Relaxed point defects in Hf5ZrN5 (C2/m)

Each is one defect in a periodic cell, named by the atoms that it adds and removes. Nearby atoms may have rearranged, and its site needn't be the most stable one. Unless it was free, the lattice is the bulk crystal's, which may come from another functional.

Ni in place of one N atom (Hf30N29NiZr6), relaxed in r2SCAN:
66
Lattice="-3.0138 6.8659 -6.0435 -6.0276 0 -12.0871 -10.1001 0 -0.0016" pbc="T T T"
Hf -18.117 4.584 -16.108
N -13.026 4.576 -16.097
Zr -15.102 4.566 -15.121
N -10.058 4.552 -15.123
N -17.136 4.547 -14.129
Hf -12.085 4.589 -14.111
Hf -14.069 2.303 -13.101
N -9.033 2.25 -13.081
Hf -8.984 4.477 -13.115
N -14.094 4.572 -13.087
Hf -11.071 2.302 -12.081
Hf -6.035 4.593 -12.092
Hf -13.114 0.002 -11.089
N -8.069 0.002 -11.114
N -13.109 2.286 -11.103
Hf -8.065 2.295 -11.071
N -8.048 4.548 -11.06
Hf -13.131 4.564 -11.075
N -15.06 0.002 -10.1
Hf -10.065 0.002 -10.065
Hf -15.103 2.286 -10.065
N -10.012 2.294 -10.054
N -15.086 4.585 -10.062
Hf -10.061 4.592 -10.072
N -12.061 0.002 -9.104
Zr -7.069 0.002 -9.148
Zr -12.088 2.304 -9.078
N -7.044 2.318 -9.08
Zr -7.043 4.574 -9.06
N -12.097 4.58 -9.049
Hf -14.034 0.002 -8.141
N -9.122 0.002 -8.083
N -14.122 2.323 -8.086
Hf -9.071 2.281 -8.067
Hf -14.119 4.596 -8.084
N -9.114 4.574 -8.08
Hf -11.07 0.002 -7.07
Hf -5.97 2.394 -7.071
Hf -11.055 4.567 -7.057
Ni -6.073 0.002 -6.999
N -11.081 2.298 -7.044
N -6.02 4.62 -7.037
Hf -8.207 0.002 -5.963
Hf -3.021 2.277 -6.049
Hf -8.057 4.569 -6.037
N -10.095 4.584 -5.06
N -10.176 0.002 -5.029
Hf -10.117 2.306 -5.032
N -5.034 2.322 -5.017
Hf -5.051 4.575 -5.027
Hf -5.032 0.002 -4.909
N -7.024 0.002 -3.959
Hf -1.997 0.002 -4.004
N -12.072 2.285 -4.018
Hf -7.048 2.278 -4.028
Zr -9.083 0.002 -3.02
N -4.033 0.002 -2.966
N -9.083 2.29 -3.006
Zr -4.029 2.296 -3.017
Hf -6.078 0.002 -1.989
N -1.042 0.002 -2.022
Hf -11.105 2.274 -2.04
N -6.1 2.296 -2.037
N -8.061 0.002 -0.997
Hf -2.991 0.002 -1.004
Hf -10.086 0.002 -0.013
